Relaxed point defects in ScSbIrLi (F-43m)

Each is one defect in a periodic cell, named by the atoms that it adds and removes. Nearby atoms may have rearranged, and its site needn't be the most stable one. Unless it was free, the lattice is the bulk crystal's, which may come from another functional.

One Sb vacancy (Ir13Li13Sb12Sc13, charge -3), loosely relaxed in r2SCAN:
51
Lattice="9.6229 0 -3.2076 3.2076 -9.6229 0 0 3.2076 -9.6229" pbc="T T T"
Li 11.203 -4.857 -11.26
Ir 8.035 -4.79 -11.282
Li 8.103 -1.582 -11.246
Ir 8.013 1.651 -11.163
Sc 6.439 -3.174 -9.718
Sb 6.465 -6.366 -9.592
Sc 9.581 -6.354 -9.573
Sb 3.245 -3.162 -9.572
Sb 9.578 -3.215 -9.589
Sc 3.267 -0.028 -9.566
Sb 6.417 -0.016 -9.575
Sc 9.621 0.021 -9.624
Ir 4.75 -4.874 -8.094
Li 1.586 1.588 -8.052
Ir 11.227 -4.794 -8.014
Ir 1.555 -1.575 -8.029
Ir 8.023 -1.599 -8.022
Ir 4.83 1.627 -8.014
Li 8.04 1.651 -8.035
Li 7.438 -4.263 -7.483
Li 5.445 -2.298 -7.404
Sc 6.428 -6.514 -6.4
Sb 3.256 -6.368 -6.387
Sb 9.603 -6.36 -6.416
Sc 3.086 -3.18 -6.419
Sc 9.65 -3.173 -6.381
Sb 3.244 -0.041 -6.437
Sc 6.447 0.027 -6.407
Sb 9.587 -0.027 -6.383
Li 7.161 -2.473 -5.661
Li 5.372 -4.254 -5.413
Ir 4.814 -8.068 -4.806
Li 8.068 -8.034 -4.766
Ir 11.277 -7.931 -4.811
Ir 8.014 -4.828 -4.813
Li 11.282 -4.815 -4.802
Ir 4.781 -1.589 -4.809
Li 1.592 -1.517 -4.784
Sb 6.4 -6.385 -3.252
Sb 6.45 -0.037 -3.251
Sc 9.584 -0.041 -3.261
Sc 3.263 -6.36 -3.25
Sc 9.642 -6.403 -3.211
Sb 3.258 -3.209 -3.235
Sc 6.43 -3.19 -3.173
Sb 9.593 -3.176 -3.247
Sc 3.217 0.022 -3.19
Li 4.779 -8.009 -1.631
Ir 4.821 -4.788 -1.607
Ir 1.683 -1.579 -1.564
Li 4.818 -1.596 -1.571

One interstitial Sc atom (Ir13Li13Sb13Sc14, charge +2, atomic moments summing to 0.9 μB), relaxed in r2SCAN:
53
Lattice="9.6229 0 -3.2076 3.2076 -9.6229 0 0 3.2076 -9.6229" pbc="T T T"
Ir 7.964 1.604 -11.254
Li 11.132 -4.828 -11.239
Li 8.039 -1.536 -11.198
Ir 8.059 -4.858 -11.147
Sb 6.381 -6.409 -9.645
Sc 9.622 -6.419 -9.595
Sb 3.15 -3.18 -9.648
Sc 6.368 -3.198 -9.552
Sb 9.58 -3.18 -9.611
Sc 3.162 0.019 -9.605
Sb 6.404 0.003 -9.631
Sc 9.592 0.024 -9.608
Li 8.056 -4.794 -8.064
Ir 1.479 -1.484 -8.097
Li 4.846 -1.516 -8.056
Li 1.503 1.541 -8.129
Ir 4.816 1.583 -8.072
Ir 4.744 -4.778 -8.005
Ir 11.198 -4.767 -8.007
Ir 7.982 -1.565 -8.012
Li 7.969 1.58 -7.984
Sc 6.438 -6.513 -6.691
Sc 3.034 -2.991 -6.66
Sb 3.134 -6.509 -6.489
Sb 9.6 -6.413 -6.424
Sb 6.414 -3.184 -6.428
Sc 9.574 -3.181 -6.424
Sb 3.162 0.04 -6.409
Sc 6.355 0.024 -6.393
Sb 9.578 0.027 -6.425
Sc 4.195 -4.418 -4.979
Ir 8.065 -4.789 -4.869
Ir 11.188 -7.995 -4.82
Ir 4.841 -7.93 -4.81
Li 7.905 -7.885 -4.808
Li 5.877 -5.604 -4.826
Li 11.145 -4.824 -4.8
Li 1.603 -1.604 -4.785
Ir 4.729 -1.591 -4.815
Li 8.003 -1.556 -4.82
Sc 12.751 -9.586 -3.2
Sc 3.19 -6.433 -3.171
Sc 9.583 -6.393 -3.213
Sc 6.381 -3.191 -3.205
Sb 9.541 -3.167 -3.247
Sc 3.186 0.033 -3.201
Sb 6.365 0.016 -3.226
Sb 3.085 -3.055 -2.986
Sb 6.436 -6.54 -2.875
Ir 4.772 -4.761 -1.596
Ir 1.516 -1.501 -1.575
Li 4.707 -8.094 -1.531
Li 4.873 -1.548 -1.546

One interstitial Ir atom (Ir14Li13Sb13Sc13, charge -1), loosely relaxed in r2SCAN:
53
Lattice="9.6229 0 -3.2076 3.2076 -9.6229 0 0 3.2076 -9.6229" pbc="T T T"
Ir 7.983 1.626 -11.262
Ir 8.013 -4.854 -11.193
Li 8.011 -1.566 -11.22
Li 11.269 -4.764 -11.101
Sb 3.174 -3.223 -9.718
Sb 6.469 0.051 -9.658
Sb 6.386 -6.432 -9.63
Sc 9.597 -6.423 -9.61
Sc 6.411 -3.227 -9.589
Sb 9.589 -3.201 -9.604
Sc 3.152 -0.011 -9.56
Sc 9.602 0.011 -9.604
Li 5.09 -1.414 -8.187
Ir 4.806 -4.827 -8.091
Ir 1.412 -1.508 -8.111
Li 1.475 1.623 -8.077
Ir 4.793 1.567 -8.074
Li 8.033 -4.834 -8.042
Ir 7.99 -1.574 -8.034
Li 8.015 1.655 -7.987
Ir 10.914 -4.931 -7.931
Sc 3.359 -2.759 -6.901
Sc 6.438 -6.498 -6.542
Sb 9.538 -6.47 -6.379
Sb 3.21 -6.392 -6.351
Sb 6.367 -3.25 -6.391
Sc 9.525 -3.227 -6.413
Sc 6.414 0.023 -6.428
Sb 9.608 -0.001 -6.438
Sb 3.168 0.078 -6.414
Ir 3.771 -4.002 -5.045
Ir 4.833 -8.011 -4.79
Li 7.995 -8.045 -4.776
Ir 11.213 -7.996 -4.842
Li 5.391 -5.372 -4.789
Ir 7.977 -4.874 -4.803
Li 11.056 -4.87 -4.771
Li 1.758 -1.84 -4.837
Li 7.964 -1.558 -4.836
Ir 4.866 -1.42 -4.83
Sc 6.301 -3.228 -3.269
Sc 12.761 -9.592 -3.201
Sc 9.579 -6.432 -3.187
Sc 3.184 -6.347 -3.239
Sb 9.505 -3.163 -3.244
Sc 3.199 -0.026 -3.199
Sb 6.419 0.033 -3.194
Sb 6.461 -6.51 -3.052
Sb 3.106 -3.178 -2.837
Li 4.762 -8.08 -1.617
Li 4.884 -1.555 -1.556
Ir 4.867 -4.822 -1.506
Ir 1.497 -1.515 -1.54

One interstitial Ir atom (Ir14Li13Sb13Sc13, charge -3), loosely relaxed in r2SCAN:
53
Lattice="9.6229 0 -3.2076 3.2076 -9.6229 0 0 3.2076 -9.6229" pbc="T T T"
Ir 10.956 -1.594 -11.323
Ir 8.032 1.655 -11.265
Ir 7.956 -4.899 -11.182
Li 8.004 -1.596 -11.211
Li 11.545 -4.498 -10.759
Sb 3.158 -3.26 -9.764
Sb 6.512 0.138 -9.718
Sb 6.366 -6.475 -9.621
Sc 9.572 -6.411 -9.605
Sc 6.379 -3.263 -9.579
Sb 9.499 -3.229 -9.601
Sc 3.149 -0.072 -9.569
Sc 9.631 -0.021 -9.593
Li 5.313 -1.317 -8.4
Ir 4.821 -4.902 -8.101
Ir 7.99 -1.538 -8.063
Li 1.51 1.616 -8.083
Li 7.976 -4.873 -7.987
Ir 4.759 1.57 -8.044
Ir 10.814 -4.918 -7.903
Li 8.007 1.615 -7.931
Sc 3.626 -2.416 -7.136
Sb 9.496 -6.494 -6.359
Sc 6.373 -6.437 -6.433
Sb 6.35 -3.214 -6.391
Sc 9.514 -3.208 -6.418
Sc 6.357 -0.032 -6.408
Sb 9.611 -0.043 -6.441
Sb 3.196 -6.472 -6.334
Sb 3.14 0.157 -6.321
Ir 3.623 -4.034 -5.414
Li 1.858 -2.022 -5.039
Ir 11.179 -8.043 -4.862
Ir 7.978 -4.886 -4.755
Li 11.031 -4.833 -4.792
Li 7.966 -1.553 -4.819
Li 8.02 -8.07 -4.732
Ir 4.79 -7.979 -4.715
Ir 4.861 -1.456 -4.67
Li 5.266 -5.187 -4.541
Sc 12.774 -9.594 -3.201
Sc 9.584 -6.486 -3.161
Sc 3.128 -6.329 -3.232
Sc 6.367 -3.196 -3.226
Sb 9.514 -3.183 -3.243
Sc 3.154 -0.064 -3.178
Sb 6.469 -6.525 -3.063
Sb 6.441 0.046 -3.145
Sb 3.171 -3.259 -3.018
Li 4.766 -8.074 -1.663
Ir 1.53 -1.594 -1.561
Li 4.807 -1.577 -1.599
Ir 4.898 -4.826 -1.536

One interstitial Ir atom (Ir14Li13Sb13Sc13, charge -2, atomic moments summing to 0.7 μB), loosely relaxed in r2SCAN:
53
Lattice="9.6229 0 -3.2076 3.2076 -9.6229 0 0 3.2076 -9.6229" pbc="T T T"
Ir 11.003 -1.557 -11.269
Ir 8.016 1.634 -11.277
Ir 7.972 -4.881 -11.19
Li 7.997 -1.575 -11.223
Li 11.509 -4.545 -10.785
Sb 3.157 -3.234 -9.755
Sb 6.497 0.127 -9.712
Sb 6.372 -6.461 -9.626
Sc 9.575 -6.407 -9.606
Sc 6.377 -3.247 -9.58
Sb 9.51 -3.216 -9.595
Sc 3.165 -0.065 -9.564
Sc 9.614 -0.014 -9.583
Li 5.264 -1.308 -8.37
Ir 4.819 -4.887 -8.101
Ir 7.974 -1.534 -8.051
Li 1.51 1.612 -8.094
Ir 4.767 1.582 -8.056
Li 7.988 -4.872 -8.002
Ir 10.809 -4.914 -7.886
Li 7.979 1.619 -7.927
Sc 3.651 -2.512 -7.092
Sc 6.372 -6.449 -6.45
Sb 6.4 -3.226 -6.385
Sc 9.519 -3.201 -6.414
Sc 6.359 -0.018 -6.405
Sb 9.608 -0.028 -6.433
Sb 3.145 0.123 -6.382
Sb 3.188 -6.508 -6.346
Sb 9.487 -6.488 -6.348
Ir 3.597 -4.104 -5.382
Li 1.861 -2.017 -5.031
Ir 11.19 -8.033 -4.858
Ir 7.967 -4.864 -4.753
Li 11.041 -4.827 -4.811
Li 7.981 -1.542 -4.807
Li 7.992 -8.071 -4.739
Ir 4.812 -8 -4.738
Ir 4.841 -1.466 -4.718
Li 5.299 -5.179 -4.55
Sc 12.774 -9.59 -3.196
Sc 9.593 -6.464 -3.158
Sc 3.136 -6.346 -3.233
Sc 6.36 -3.174 -3.223
Sb 9.535 -3.19 -3.236
Sc 3.155 -0.064 -3.194
Sb 6.43 0.043 -3.158
Sb 6.468 -6.526 -3.063
Sb 3.167 -3.245 -3.009
Li 4.761 -8.079 -1.642
Ir 4.889 -4.814 -1.551
Ir 1.53 -1.59 -1.556
Li 4.803 -1.56 -1.591

One interstitial Sb atom (Ir13Li13Sb14Sc13, charge +1), loosely relaxed in r2SCAN:
53
Lattice="9.6229 0 -3.2076 3.2076 -9.6229 0 0 3.2076 -9.6229" pbc="T T T"
Sc 9.594 3.173 -12.813
Li 11.257 -4.861 -11.202
Li 8.054 -1.6 -11.226
Ir 8.076 1.583 -11.196
Ir 8.037 -4.815 -11.143
Sc 9.747 -6.548 -9.7
Sc 3.082 0.126 -9.709
Sb 6.371 -6.428 -9.609
Sb 3.183 -3.252 -9.581
Sc 6.408 -3.214 -9.608
Sb 9.63 -3.162 -9.607
Sb 6.466 0.009 -9.61
Sc 9.626 -0.005 -9.577
Li 8.446 -5.243 -8.513
Li 4.379 -1.172 -8.533
Ir 4.809 1.6 -8.071
Ir 11.206 -4.857 -8.034
Ir 1.604 -1.563 -8.019
Li 1.53 1.585 -8.008
Li 8.125 1.622 -7.989
Ir 4.758 -4.871 -7.948
Ir 8.088 -1.548 -7.931
Sb 7.285 -4.11 -6.88
Sb 5.525 -2.305 -6.9
Sc 6.414 -6.641 -6.358
Sc 3.002 -3.19 -6.352
Sc 9.822 -3.22 -6.377
Sc 6.419 0.214 -6.371
Sb 3.251 -6.412 -6.347
Sb 9.653 -6.436 -6.349
Sb 3.164 0.009 -6.347
Sb 9.587 0.006 -6.326
Li 5.056 -4.601 -5.04
Li 7.804 -1.847 -5.046
Ir 11.243 -7.968 -4.762
Ir 4.782 -8.051 -4.744
Li 11.241 -4.912 -4.717
Li 1.606 -1.471 -4.706
Li 8.028 -8.022 -4.633
Ir 8.036 -4.874 -4.584
Ir 4.768 -1.54 -4.591
Sc 3.233 -6.384 -3.19
Sb 3.239 -3.24 -3.187
Sb 9.606 -3.212 -3.191
Sb 6.443 -0.01 -3.174
Sb 6.381 -6.422 -3.132
Sc 9.637 -6.437 -3.109
Sc 6.414 -3.214 -3.106
Sc 3.184 0.034 -3.108
Li 4.758 -8.018 -1.558
Ir 1.589 -1.562 -1.593
Li 4.804 -1.586 -1.606
Ir 4.792 -4.799 -1.525

One interstitial Sb atom (Ir13Li13Sb14Sc13, charge +3), loosely relaxed in r2SCAN:
53
Lattice="9.6229 0 -3.2076 3.2076 -9.6229 0 0 3.2076 -9.6229" pbc="T T T"
Ir 8.002 -4.785 -11.26
Li 11.089 -4.817 -11.259
Li 8.018 -1.617 -11.255
Ir 7.937 1.578 -11.247
Li 5.275 1.924 -10.906
Sb 3.129 -3.218 -9.704
Sc 6.363 -3.204 -9.68
Sb 6.385 -6.385 -9.623
Sc 9.614 -6.346 -9.572
Sb 9.576 -3.187 -9.645
Sb 6.431 -0.056 -9.634
Sc 9.61 -0.036 -9.628
Sc 3.158 -0.026 -9.423
Ir 4.801 -4.801 -8.077
Li 8.002 -4.763 -8.07
Ir 11.031 -4.835 -8.077
Ir 1.543 -1.614 -8.051
Li 4.866 -1.621 -8.055
Ir 7.965 -1.616 -8.054
Li 7.921 1.544 -8.088
Li 1.468 1.608 -8.108
Ir 4.84 1.555 -8.05
Sc 3.15 -3.229 -6.665
Sc 6.499 -6.561 -6.582
Sb 3.15 -6.49 -6.512
Sb 6.429 -3.215 -6.487
Sb 9.576 -0.038 -6.469
Sb 9.615 -6.413 -6.422
Sc 9.538 -3.207 -6.431
Sb 3.148 -0.053 -6.402
Sc 6.368 -0.031 -6.431
Li 5.282 -5.261 -5.306
Ir 4.819 -7.991 -4.88
Li 8.058 -8.008 -4.867
Ir 11.154 -8.046 -4.857
Ir 7.949 -4.829 -4.872
Ir 4.724 -1.611 -4.84
Li 8.004 -1.587 -4.818
Li 1.796 -1.838 -4.673
Sb 3.697 -4.1 -4.126
Sc 3.145 -6.637 -3.251
Sc 9.598 -6.39 -3.269
Sc 3.157 0.198 -3.254
Sc 12.708 -9.589 -3.199
Sb 6.427 -6.425 -3.221
Sc 6.401 -3.222 -3.246
Sb 9.561 -3.238 -3.235
Sb 6.398 0.016 -3.248
Sb 3.547 -2.377 -2.36
Li 1.805 -4.631 -1.825
Ir 4.72 -4.82 -1.627
Li 4.744 -8.077 -1.543
Ir 1.347 -1.521 -1.539

One interstitial Sb atom (Ir13Li13Sb14Sc13, charge -1), loosely relaxed in r2SCAN:
53
Lattice="9.6229 0 -3.2076 3.2076 -9.6229 0 0 3.2076 -9.6229" pbc="T T T"
Li 11.24 -4.902 -11.332
Ir 8.011 1.608 -11.266
Ir 8.059 -4.806 -11.192
Li 8.136 -1.501 -11.22
Sc 9.716 -6.5 -9.724
Sc 6.426 -3.215 -9.715
Sc 9.668 0.136 -9.667
Sb 6.384 -6.382 -9.632
Sb 3.181 -3.155 -9.596
Sb 9.63 -3.13 -9.649
Sc 3.238 0.027 -9.601
Sb 6.377 0.017 -9.63
Li 8.394 -5.247 -8.421
Ir 4.589 -4.916 -8.232
Ir 1.599 -1.495 -8.056
Ir 8.127 -1.29 -8.118
Li 1.632 1.695 -8.072
Ir 11.222 -4.878 -8.024
Li 8.045 1.592 -8.038
Ir 4.822 1.694 -8.036
Li 4.935 -1.804 -7.818
Sb 7.402 -3.552 -7.169
Sb 3.184 -6.412 -6.456
Sc 2.914 -3.194 -6.459
Sb 9.643 -6.423 -6.388
Sc 6.414 -6.309 -6.41
Sc 9.898 -3.192 -6.39
Sb 9.648 0.047 -6.399
Sb 3.193 0.105 -6.439
Sc 6.405 0.084 -6.43
Sb 5.375 -3.593 -5.646
Li 7.873 -1.794 -5.004
Li 8.04 -7.985 -4.801
Ir 11.193 -8.015 -4.799
Ir 4.803 -7.908 -4.792
Li 1.638 -1.394 -4.821
Ir 4.696 -1.293 -4.753
Li 11.218 -4.822 -4.704
Ir 8.266 -4.898 -4.639
Li 4.446 -5.286 -4.373
Sc 9.563 -0.042 -3.28
Sb 6.48 -6.389 -3.178
Sc 9.659 -6.425 -3.152
Sb 3.211 -3.138 -3.18
Sb 9.649 -3.131 -3.232
Sb 6.403 0 -3.223
Sc 3.182 0.139 -3.171
Sc 3.084 -6.485 -3.094
Sc 6.391 -3.241 -3.112
Ir 4.763 -4.816 -1.609
Ir 1.67 -1.538 -1.598
Li 4.74 -1.521 -1.632
Li 4.768 -7.995 -1.542

One interstitial Sb atom (Ir13Li13Sb14Sc13, charge +2, atomic moments summing to 0.7 μB), loosely relaxed in r2SCAN:
53
Lattice="9.6229 0 -3.2076 3.2076 -9.6229 0 0 3.2076 -9.6229" pbc="T T T"
Sc 9.599 3.184 -12.812
Li 11.26 -4.865 -11.206
Li 8.052 -1.608 -11.232
Ir 8.068 1.587 -11.206
Ir 8.034 -4.815 -11.141
Sc 9.744 -6.542 -9.698
Sc 3.08 0.124 -9.707
Sb 6.383 -6.43 -9.618
Sb 3.185 -3.246 -9.59
Sc 6.409 -3.207 -9.609
Sb 9.628 -3.176 -9.617
Sb 6.461 0.006 -9.625
Sc 9.618 -0.01 -9.578
Li 8.431 -5.23 -8.493
Li 4.39 -1.174 -8.526
Ir 4.811 1.603 -8.072
Ir 11.209 -4.852 -8.038
Ir 1.6 -1.564 -8.013
Li 1.526 1.583 -8.009
Li 8.125 1.619 -7.993
Ir 4.791 -4.849 -7.933
Ir 8.063 -1.571 -7.936
Sb 5.525 -2.31 -6.883
Sb 7.282 -4.095 -6.84
Sc 6.414 -6.646 -6.359
Sb 3.255 -6.415 -6.357
Sb 9.664 -6.441 -6.358
Sc 2.998 -3.19 -6.353
Sc 9.828 -3.222 -6.382
Sb 3.163 0.01 -6.35
Sc 6.413 0.22 -6.37
Sb 9.585 -0.001 -6.339
Li 5.035 -4.617 -5.03
Li 7.834 -1.815 -5.025
Ir 4.773 -8.046 -4.751
Ir 11.249 -7.977 -4.76
Li 11.235 -4.911 -4.712
Li 1.614 -1.471 -4.709
Li 8.024 -8.02 -4.624
Ir 8.053 -4.89 -4.578
Ir 4.751 -1.528 -4.592
Sc 3.233 -6.384 -3.19
Sb 3.242 -3.24 -3.19
Sb 9.612 -3.213 -3.194
Sb 6.439 -0.012 -3.177
Sb 6.383 -6.43 -3.138
Sc 9.644 -6.446 -3.105
Sc 6.413 -3.215 -3.122
Sc 3.175 0.039 -3.107
Li 4.761 -8.015 -1.559
Ir 1.58 -1.565 -1.588
Li 4.805 -1.584 -1.61
Ir 4.791 -4.797 -1.534

Li in place of one Ir atom (Ir12Li14Sb13Sc13, charge -2), relaxed in r2SCAN:
52
Lattice="9.6229 0 -3.2076 3.2076 -9.6229 0 0 3.2076 -9.6229" pbc="T T T"
Ir 8.059 -4.81 -11.251
Li 11.142 -4.817 -11.225
Li 8.019 -1.636 -11.221
Ir 7.997 1.589 -11.248
Sc 3.259 -6.354 -9.567
Sb 6.37 -6.385 -9.591
Sc 9.619 -6.424 -9.624
Sb 3.251 -3.266 -9.586
Sc 6.352 -3.274 -9.567
Sb 9.628 -3.193 -9.615
Sc 3.205 0.005 -9.638
Sb 6.428 -0.001 -9.636
Sc 9.621 -0.007 -9.623
Li 4.812 -4.816 -8.032
Li 8.101 -4.825 -8.027
Ir 11.21 -4.804 -7.989
Ir 1.588 -1.567 -8.04
Ir 8.039 -1.571 -8.019
Li 4.802 -1.522 -8.037
Li 1.601 1.52 -8.02
Ir 4.839 1.598 -8.037
Li 8.066 1.621 -8.047
Sb 3.248 -6.368 -6.453
Sc 6.35 -6.363 -6.481
Sc 3.259 -3.273 -6.492
Sb 6.374 -3.254 -6.457
Sb 9.621 -6.425 -6.414
Sc 9.62 -3.21 -6.406
Sb 3.208 -0.001 -6.409
Sc 6.419 -0.001 -6.425
Sb 9.615 -0.013 -6.41
Ir 4.797 -8.045 -4.804
Li 8.015 -8.008 -4.839
Ir 11.205 -8.009 -4.844
Ir 8.046 -4.812 -4.794
Li 11.277 -4.843 -4.795
Li 1.64 -1.62 -4.822
Ir 4.811 -1.576 -4.794
Li 8.012 -1.612 -4.825
Li 4.817 -4.809 -4.735
Sc 3.2 -6.418 -3.207
Sb 6.431 -6.426 -3.213
Sc 9.641 -6.415 -3.22
Sb 3.203 -3.206 -3.217
Sc 6.415 -3.203 -3.214
Sb 9.619 -3.21 -3.219
Sc 3.216 0.001 -3.2
Sb 6.417 -0.009 -3.216
Li 4.831 -8.024 -1.7
Ir 4.804 -4.773 -1.638
Ir 1.62 -1.612 -1.636
Li 4.792 -1.59 -1.583

Li in place of one Ir atom (Ir12Li14Sb13Sc13, charge -4), relaxed in r2SCAN:
52
Lattice="9.6229 0 -3.2076 3.2076 -9.6229 0 0 3.2076 -9.6229" pbc="T T T"
Ir 8.07 -4.811 -11.273
Li 8.052 -1.616 -11.251
Li 11.126 -4.82 -11.225
Ir 7.949 1.576 -11.242
Sb 6.354 -6.357 -9.581
Sc 9.606 -6.43 -9.606
Sc 3.23 -6.346 -9.559
Sb 3.264 -3.299 -9.567
Sc 6.377 -3.213 -9.624
Sb 9.612 -3.193 -9.618
Sc 3.189 -0.001 -9.635
Sb 6.411 -0.017 -9.637
Sc 9.615 0.014 -9.617
Li 4.847 -4.777 -8.081
Li 4.801 -1.533 -8.054
Li 8.088 -4.805 -8.041
Ir 11.163 -4.779 -7.966
Ir 1.571 -1.557 -8.028
Ir 8.04 -1.547 -8.016
Li 1.641 1.531 -8.048
Ir 4.8 1.596 -8.022
Li 8.061 1.605 -8.043
Sb 3.235 -6.391 -6.457
Sc 6.315 -6.338 -6.464
Sc 3.254 -3.307 -6.491
Sb 6.34 -3.289 -6.479
Sb 9.589 -6.427 -6.415
Sc 9.603 -3.206 -6.39
Sb 3.192 -0.017 -6.405
Sc 6.393 -0.008 -6.426
Sb 9.602 -0.024 -6.4
Li 7.997 -8.015 -4.852
Ir 4.782 -8.037 -4.768
Ir 11.18 -8.016 -4.85
Li 11.287 -4.873 -4.783
Ir 8.029 -4.796 -4.77
Li 1.635 -1.641 -4.837
Ir 4.787 -1.566 -4.78
Li 7.973 -1.643 -4.843
Li 4.813 -4.814 -4.718
Sc 3.166 -6.415 -3.209
Sb 6.424 -6.428 -3.206
Sc 9.64 -6.413 -3.225
Sb 3.181 -3.205 -3.212
Sc 6.39 -3.199 -3.21
Sb 9.617 -3.205 -3.214
Sc 3.198 0.005 -3.194
Sb 6.406 -0.015 -3.219
Li 4.816 -8.014 -1.707
Ir 4.767 -4.76 -1.655
Ir 1.602 -1.597 -1.617
Li 4.783 -1.583 -1.574

Li in place of one Ir atom (Ir12Li14Sb13Sc13, charge -3, atomic moments summing to 0.7 μB), relaxed in r2SCAN:
52
Lattice="9.6229 0 -3.2076 3.2076 -9.6229 0 0 3.2076 -9.6229" pbc="T T T"
Ir 8.06 -4.814 -11.264
Li 11.124 -4.816 -11.227
Li 8.036 -1.623 -11.24
Ir 7.966 1.58 -11.243
Sb 6.354 -6.367 -9.586
Sc 9.605 -6.427 -9.615
Sc 3.239 -6.349 -9.558
Sb 3.247 -3.284 -9.575
Sc 6.365 -3.232 -9.605
Sb 9.611 -3.193 -9.616
Sc 3.19 0.001 -9.637
Sb 6.412 -0.01 -9.635
Sc 9.613 0.004 -9.619
Li 4.836 -4.785 -8.068
Li 8.085 -4.81 -8.035
Ir 11.179 -4.792 -7.976
Ir 1.572 -1.563 -8.032
Ir 8.035 -1.558 -8.012
Li 4.794 -1.53 -8.043
Li 1.625 1.526 -8.042
Ir 4.811 1.597 -8.029
Li 8.061 1.611 -8.045
Sb 3.236 -6.376 -6.457
Sc 6.323 -6.349 -6.473
Sc 3.251 -3.294 -6.493
Sb 6.35 -3.269 -6.465
Sb 9.596 -6.425 -6.414
Sc 9.605 -3.208 -6.397
Sb 3.192 -0.009 -6.405
Sc 6.4 -0.004 -6.424
Sb 9.602 -0.018 -6.403
Ir 4.783 -8.042 -4.785
Li 7.997 -8.013 -4.846
Ir 11.186 -8.012 -4.848
Li 11.279 -4.862 -4.791
Ir 8.029 -4.804 -4.78
Li 1.633 -1.636 -4.834
Ir 4.792 -1.57 -4.789
Li 7.983 -1.629 -4.834
Li 4.814 -4.81 -4.724
Sc 3.177 -6.416 -3.21
Sb 6.42 -6.426 -3.207
Sc 9.633 -6.415 -3.224
Sb 3.185 -3.203 -3.214
Sc 6.394 -3.2 -3.209
Sb 9.611 -3.207 -3.216
Sc 3.199 0.002 -3.196
Sb 6.405 -0.012 -3.217
Li 4.813 -8.018 -1.701
Ir 4.773 -4.766 -1.648
Ir 1.604 -1.605 -1.624
Li 4.78 -1.585 -1.576

Li in place of one Sb atom (Ir13Li14Sb12Sc13, charge -1, atomic moments summing to 0.6 μB), relaxed in r2SCAN:
52
Lattice="9.6229 0 -3.2076 3.2076 -9.6229 0 0 3.2076 -9.6229" pbc="T T T"
Ir 8.004 -4.815 -11.237
Li 11.211 -4.844 -11.228
Li 8.009 -1.607 -11.232
Ir 7.998 1.622 -11.227
Sb 6.431 -6.409 -9.614
Sc 9.594 -6.41 -9.608
Sb 3.195 -3.192 -9.609
Sc 6.418 -3.197 -9.61
Sb 9.6 -3.209 -9.62
Sc 3.216 -0.007 -9.61
Sb 6.412 -0.016 -9.607
Sc 9.607 0.005 -9.635
Ir 4.746 -4.859 -8.072
Ir 11.217 -4.817 -8.025
Ir 1.592 -1.586 -8.033
Ir 8.034 -1.596 -8.026
Li 1.61 1.6 -8.031
Ir 4.805 1.606 -8.019
Li 8.016 1.593 -8.017
Li 7.944 -4.72 -7.937
Li 4.885 -1.695 -7.941
Sb 3.206 -6.415 -6.404
Sc 6.408 -6.416 -6.411
Sb 9.606 -6.416 -6.418
Sc 3.149 -3.206 -6.419
Li 6.412 -3.182 -6.423
Sc 9.608 -3.207 -6.411
Sb 3.196 -0.015 -6.424
Sc 6.411 -0.043 -6.423
Sb 9.604 -0.008 -6.412
Li 4.862 -4.739 -4.89
Li 7.934 -1.694 -4.91
Ir 4.811 -8.019 -4.814
Li 8.029 -8.027 -4.838
Ir 11.238 -8.002 -4.814
Ir 8.047 -4.857 -4.779
Li 11.222 -4.824 -4.799
Li 1.585 -1.585 -4.818
Ir 4.754 -1.586 -4.786
Sc 3.209 -6.407 -3.216
Sb 6.398 -6.407 -3.217
Sc 9.61 -6.42 -3.209
Sb 3.204 -3.22 -3.217
Sc 6.398 -3.217 -3.217
Sb 9.599 -3.2 -3.22
Sc 3.201 0.012 -3.212
Sb 6.416 -0.02 -3.229
Sc 9.604 -0.006 -3.218
Li 4.811 -8.001 -1.604
Ir 4.807 -4.807 -1.599
Ir 1.604 -1.577 -1.585
Li 4.803 -1.609 -1.61

Sc in place of one Ir atom (Ir12Li13Sb13Sc14, charge +2, atomic moments summing to 1.4 μB), loosely relaxed in r2SCAN:
52
Lattice="9.6229 0 -3.2076 3.2076 -9.6229 0 0 3.2076 -9.6229" pbc="T T T"
Ir 8.057 -4.775 -11.27
Li 8.076 -1.546 -11.285
Ir 7.981 1.576 -11.26
Li 11.184 -4.81 -11.23
Sc 6.473 -3.106 -9.76
Sb 6.414 -6.431 -9.657
Sb 3.167 -3.2 -9.652
Sc 9.606 -6.432 -9.628
Sb 9.613 -3.211 -9.624
Sc 3.194 -0.001 -9.647
Sb 6.399 0.004 -9.626
Sc 9.602 -0.014 -9.619
Ir 8.032 -1.577 -8.066
Sc 4.815 -4.822 -8.032
Li 8.063 -4.81 -8.023
Ir 11.177 -4.797 -7.999
Li 4.803 -1.57 -8.037
Ir 1.567 -1.547 -8.013
Li 1.603 1.556 -8.019
Ir 4.828 1.571 -7.997
Li 7.995 1.587 -8.023
Sb 3.183 -6.435 -6.389
Sb 9.615 -6.419 -6.42
Sb 6.42 -3.198 -6.388
Sc 9.618 -3.212 -6.422
Sb 3.184 -0.005 -6.409
Sc 6.398 0 -6.423
Sb 9.59 0.011 -6.42
Sc 6.508 -6.509 -6.299
Sc 3.1 -3.105 -6.307
Ir 11.171 -8.046 -4.865
Li 7.978 -1.654 -4.87
Ir 4.822 -8.053 -4.776
Li 4.79 -4.819 -4.766
Ir 8.049 -4.834 -4.786
Li 11.211 -4.803 -4.821
Ir 4.775 -1.558 -4.779
Li 1.541 -1.55 -4.752
Li 8.082 -8.08 -4.748
Sc 9.492 -0.071 -3.304
Sc 3.173 -6.418 -3.206
Sb 6.404 -6.408 -3.209
Sc 9.609 -6.406 -3.223
Sb 3.186 -3.21 -3.203
Sc 6.406 -3.204 -3.209
Sb 9.615 -3.2 -3.224
Sc 3.201 -0.011 -3.209
Sb 6.403 -0.015 -3.205
Li 4.8 -8.02 -1.666
Ir 4.82 -4.765 -1.643
Ir 1.557 -1.627 -1.65
Li 4.816 -1.62 -1.629
